Relaxed structures: WMo4Si3

Shear strain was applied to WMo4Si3 between [100] and [001]. The strain is the decrease of the right angle between them, in hundredths of a radian. Indices refer to the conventional cell of the ordered crystal (I4/mcm). Only the atoms relaxed in the strained cells.

WMo4Si3 (I4/mcm), relaxed in LDA (Quantum ESPRESSO):
{"group": "I4/mcm", "cell": {"a": 9.531, "c": 4.884}, "sites": [["Mo", "16k", 0.0757, 0.2244, 0], ["Si", "4a", 0, 0, 0.25], ["Si", "8h", 0.1684, 0.3316, 0.5], ["W", "4b", 0, 0.5, 0.25]]}

WMo4Si3 (I4/mcm), +0.75% shear strain between [100] and [001], relaxed in r2SCAN (VASP):
{"group": "C2/c", "cell": {"a": 10.787, "b": 9.629, "c": 4.936, "beta": 116.8}, "sites": [["Mo", "8f", 0.0762, 0.224, 0.076], ["Mo", "8f", 0.224, 0.0762, 0.7239], ["Si", "4e", 0, 0, 0.75], ["Si", "8f", 0.1678, 0.3322, 0.6671], ["W", "4e", 0, 0.4999, 0.75]]}

WMo4Si3 (I4/mcm), +0.75% shear strain between [100] and [001], relaxed in PBEsol (GPAW):
{"group": "C2/c", "cell": {"a": 10.746, "b": 9.595, "c": 4.911, "beta": 116.76}, "sites": [["Mo", "8f", 0.0758, 0.2247, 0.0755], ["Mo", "8f", 0.2247, 0.0758, 0.7246], ["Si", "4e", 0, 0, 0.75], ["Si", "8f", 0.1684, 0.3316, 0.6677], ["W", "4e", 0, 0.4999, 0.75]]}

WMo4Si3 (I4/mcm), +1.5% shear strain between [100] and [001], relaxed in r2SCAN (VASP):
{"group": "C2/c", "cell": {"a": 10.755, "b": 9.629, "c": 4.936, "beta": 116.46}, "sites": [["Mo", "8f", 0.0763, 0.224, 0.0759], ["Mo", "8f", 0.2241, 0.0762, 0.7239], ["Si", "4e", 0, 0.0001, 0.75], ["Si", "8f", 0.1678, 0.3322, 0.6663], ["W", "4e", 0, 0.4997, 0.75]]}

WMo4Si3 (I4/mcm), +1.5% shear strain between [100] and [001], relaxed in PBEsol (GPAW):
{"group": "C2/c", "cell": {"a": 10.713, "b": 9.595, "c": 4.911, "beta": 116.42}, "sites": [["Mo", "8f", 0.0758, 0.2246, 0.0753], ["Mo", "8f", 0.2247, 0.0757, 0.7246], ["Si", "4e", 0, 0, 0.75], ["Si", "8f", 0.1684, 0.3316, 0.6669], ["W", "4e", 0, 0.4997, 0.75]]}

WMo4Si3 (I4/mcm), +2.25% shear strain between [100] and [001], relaxed in r2SCAN (VASP):
{"group": "C2/c", "cell": {"a": 10.722, "b": 9.629, "c": 4.936, "beta": 116.12}, "sites": [["Mo", "8f", 0.0763, 0.224, 0.0757], ["Mo", "8f", 0.2241, 0.0761, 0.7238], ["Si", "4e", 0, 0.0001, 0.75], ["Si", "8f", 0.1677, 0.3321, 0.6655], ["W", "4e", 0, 0.4996, 0.75]]}

WMo4Si3 (I4/mcm), +2.25% shear strain between [100] and [001], relaxed in PBEsol (GPAW):
{"group": "C2/c", "cell": {"a": 10.681, "b": 9.595, "c": 4.911, "beta": 116.08}, "sites": [["Mo", "8f", 0.0759, 0.2246, 0.075], ["Mo", "8f", 0.2247, 0.0757, 0.7246], ["Si", "4e", 0, 0, 0.75], ["Si", "8f", 0.1683, 0.3315, 0.6661], ["W", "4e", 0, 0.4996, 0.75]]}

WMo4Si3 (I4/mcm), +2.25% shear strain between [100] and [001], relaxed in LDA (Quantum ESPRESSO):
{"group": "C2/c", "cell": {"a": 10.612, "b": 9.531, "c": 4.885, "beta": 116.11}, "sites": [["Mo", "8f", 0.0758, 0.2244, 0.0749], ["Mo", "8f", 0.2245, 0.0756, 0.7242], ["Si", "4e", 0, 0, 0.75], ["Si", "8f", 0.1684, 0.3315, 0.6662], ["W", "4e", 0, 0.4996, 0.75]]}
